Relaxed structures: P6/mmm YCu5(0001) on P-6m2 WC(11-20)

2 cells of YCu5(0001) on 3 of WC(11-20), with [11-20] along [1-100]; the film is strained by +0.7% and −1.8% in the plane and +0.6% along its normal. The learned potential PET-MAD placed the film on the substrate, for up to three pairs of terminations. DFT then relaxed up to 6 Å on each side of the interface, with the rest of the substrate held and the rest of the film rigid, and the same atoms of each slab alone.

The interface (24 C, 30 Cu, 24 W and 6 Y atoms), relaxed in r2SCAN+rVV10:
84
Lattice="0 5.0315 0 -8.4986 0 0 0 0 35.84" pbc="T T F"
W -5.666 2.423 6.92
W -2.833 2.423 6.92
W 0 2.423 6.92
C -7.081 0.961 6.952
C -4.248 0.961 6.952
C -1.415 0.961 6.952
W -5.665 0.006 8.216
W -2.832 0.006 8.216
W 0.001 0.006 8.216
C -7.083 3.365 8.248
C -4.25 3.365 8.248
C -1.417 3.365 8.248
C -7.084 0.836 9.717
C -4.251 0.836 9.717
C -1.418 0.836 9.717
W -5.666 2.526 9.717
W -2.833 2.526 9.717
W 0 2.526 9.717
W -8.498 0 11.162
W -5.665 0 11.162
W -2.832 0 11.162
C -7.084 3.351 11.166
C -4.252 3.351 11.166
C -1.419 3.351 11.166
C -7.082 0.84 12.611
C -4.252 0.844 12.608
C -1.414 0.844 12.608
W -5.667 2.516 12.623
W -2.833 2.516 12.62
W 0.001 2.516 12.623
W -2.833 0.006 14.046
W -5.667 0.006 14.056
W 0.001 0.006 14.057
C -7.082 3.351 14.079
C -4.255 3.352 14.07
C -1.411 3.352 14.07
C -7.082 0.856 15.515
C -4.252 0.855 15.511
C -1.414 0.855 15.511
W -2.833 2.531 15.548
W -8.498 2.519 15.556
W -5.667 2.519 15.556
C -4.262 3.431 16.9
C -1.404 3.431 16.9
C -7.082 3.454 16.933
W -8.495 5.007 16.902
W -5.67 5.007 16.902
W -2.833 5.002 16.856
Cu -8.432 2.582 18.411
Cu -5.734 2.582 18.411
Y -2.833 2.634 18.912
Cu -4.234 0.222 19.044
Cu -1.433 0.222 19.044
Y -7.083 0.15 19.581
Cu -7.083 2.686 20.903
Cu -2.834 0.181 21.018
Cu -4.942 1.496 20.985
Cu -0.726 1.496 20.985
Cu -4.923 3.916 20.987
Cu -0.744 3.916 20.987
Cu -4.262 0.2 22.994
Cu -1.406 0.201 22.994
Cu -8.471 2.711 22.988
Cu -5.696 2.712 22.988
Y -2.834 2.715 23.018
Y -7.083 0.194 23.156
Cu -2.834 0.203 25.023
Cu -4.958 1.46 25.026
Cu -0.71 1.459 25.027
Cu -7.084 2.719 25.023
Cu -4.959 3.975 25.027
Cu -0.709 3.976 25.026
Cu -4.232 0.204 27.017
Cu -1.434 0.203 27.017
Cu -8.481 2.72 27.017
Cu -5.683 2.719 27.017
Y -7.083 0.203 27.093
Y -2.833 2.718 27.093
Cu -2.836 0.198 28.989
Cu -4.961 1.46 28.963
Cu -0.715 1.464 28.962
Cu -7.085 2.714 28.989
Cu -4.964 3.979 28.962
Cu -0.711 3.976 28.963

The strained slab of P6/mmm YCu5(0001) alone (30 Cu and 6 Y atoms), relaxed in r2SCAN+rVV10:
36
Lattice="0 5.0315 0 -8.4986 0 0 0 0 23.04" pbc="T T F"
Cu -4.235 0.244 6.526
Cu -1.442 0.244 6.526
Cu -8.484 2.755 6.526
Cu -5.691 2.755 6.526
Y -7.087 0.239 6.627
Y -2.838 2.759 6.627
Cu -2.838 0.242 8.537
Cu -4.962 1.5 8.53
Cu -0.714 1.5 8.53
Cu -7.087 2.758 8.537
Cu -4.963 4.016 8.528
Cu -0.713 4.016 8.528
Y -7.087 0.242 10.515
Y -2.838 2.757 10.515
Cu -4.255 0.241 10.55
Cu -1.421 0.241 10.55
Cu -5.67 2.758 10.55
Cu -0.005 2.758 10.55
Cu -2.838 0.243 12.551
Cu -4.962 1.5 12.554
Cu -0.713 1.499 12.556
Cu -7.087 2.758 12.551
Cu -4.963 4.015 12.556
Cu -0.712 4.016 12.554
Cu -4.235 0.244 14.546
Cu -1.438 0.243 14.546
Cu -8.484 2.76 14.546
Cu -5.687 2.759 14.546
Y -7.086 0.242 14.621
Y -2.837 2.758 14.621
Cu -2.839 0.238 16.518
Cu -4.964 1.5 16.491
Cu -0.718 1.503 16.491
Cu -7.089 2.754 16.518
Cu -4.967 4.019 16.491
Cu -0.715 4.016 16.491

The interface (24 C, 30 Cu, 24 W and 6 Y atoms), relaxed in r2SCAN+rVV10:
84
Lattice="0 5.0315 0 -8.4986 0 0 0 0 35.84" pbc="T T F"
W -5.666 2.423 6.936
W -2.833 2.423 6.936
W 0 2.423 6.936
C -7.081 0.961 6.968
C -4.248 0.961 6.968
C -1.415 0.961 6.968
W -5.665 0.006 8.232
W -2.832 0.006 8.232
W 0.001 0.006 8.232
C -7.083 3.365 8.264
C -4.25 3.365 8.264
C -1.417 3.365 8.264
C -7.084 0.836 9.733
C -4.251 0.836 9.733
C -1.418 0.836 9.733
W -5.666 2.526 9.733
W -2.833 2.526 9.733
W 0 2.526 9.733
W -8.498 0 11.178
W -5.665 0 11.178
W -2.832 0 11.178
C -7.084 3.351 11.183
C -4.252 3.351 11.183
C -1.419 3.351 11.183
C -7.082 0.84 12.622
C -4.245 0.839 12.627
C -1.42 0.839 12.627
W -5.664 2.514 12.636
W -2.833 2.512 12.641
W -0.002 2.514 12.636
C -4.245 3.347 14.09
C -1.42 3.347 14.09
C -7.082 3.35 14.08
W -5.663 5.03 14.061
W -2.833 5.031 14.086
W -0.003 5.03 14.061
C -4.233 0.842 15.538
C -1.432 0.842 15.538
C -7.082 0.862 15.508
W -5.664 2.52 15.555
W -2.833 2.497 15.573
W -0.001 2.52 15.555
C -7.082 3.489 16.845
C -4.234 3.425 16.909
C -1.431 3.425 16.91
W -8.495 4.988 16.869
W -5.668 4.988 16.869
W -2.832 4.974 16.996
Cu -2.829 2.31 18.364
Cu -4.872 3.489 18.872
Cu -0.787 3.489 18.873
Cu -4.825 0.999 18.999
Cu -0.833 0.999 19.001
Cu -7.08 4.819 18.996
Y -7.078 2.196 20.702
Y -2.829 4.835 20.672
Cu -4.19 2.333 20.906
Cu -1.468 2.333 20.907
Cu -5.656 4.685 20.933
Cu -0.002 4.685 20.934
Cu -4.952 0.995 22.877
Cu -0.705 0.995 22.878
Cu -2.828 2.245 22.912
Cu -4.949 3.503 22.928
Cu -0.708 3.502 22.929
Cu -7.078 4.765 22.907
Y -7.078 2.251 24.882
Cu -4.236 2.252 24.912
Cu -1.421 2.252 24.913
Cu -8.485 4.767 24.912
Cu -5.67 4.767 24.913
Y -2.829 4.767 24.882
Cu -4.954 0.993 26.925
Cu -0.704 0.994 26.925
Cu -2.83 2.252 26.922
Cu -4.953 3.509 26.925
Cu -0.705 3.509 26.925
Cu -7.079 4.768 26.922
Y -7.082 2.249 28.747
Y -2.832 4.765 28.747
Cu -1.439 2.249 28.949
Cu -4.223 2.252 28.946
Cu -8.472 4.768 28.946
Cu -5.688 4.765 28.949

The strained slab of P6/mmm YCu5(0001) alone (30 Cu and 6 Y atoms), relaxed in r2SCAN+rVV10:
36
Lattice="0 5.0315 0 -8.4986 0 0 0 0 23.04" pbc="T T F"
Cu -4.95 0.95 6.525
Cu -0.703 0.95 6.525
Cu -2.826 2.21 6.508
Cu -4.952 3.466 6.525
Cu -0.701 3.466 6.524
Cu -7.076 4.725 6.508
Y -7.076 2.209 8.339
Y -2.826 4.725 8.339
Cu -4.234 2.209 8.481
Cu -1.418 2.209 8.48
Cu -8.484 4.725 8.481
Cu -5.667 4.725 8.481
Cu -4.95 0.952 10.469
Cu -0.701 0.952 10.469
Cu -2.825 2.209 10.478
Cu -4.95 3.467 10.469
Cu -0.701 3.467 10.469
Cu -7.075 4.725 10.478
Y -7.075 2.209 12.451
Cu -4.232 2.21 12.481
Cu -1.417 2.21 12.482
Cu -8.482 4.726 12.481
Cu -5.667 4.726 12.482
Y -2.825 4.725 12.451
Cu -4.951 0.952 14.494
Cu -0.7 0.952 14.494
Cu -2.827 2.21 14.491
Cu -4.95 3.467 14.494
Cu -0.702 3.467 14.494
Cu -7.076 4.726 14.491
Y -7.078 2.208 16.316
Y -2.829 4.723 16.316
Cu -4.219 2.21 16.515
Cu -1.435 2.207 16.517
Cu -8.469 4.726 16.515
Cu -5.684 4.723 16.517
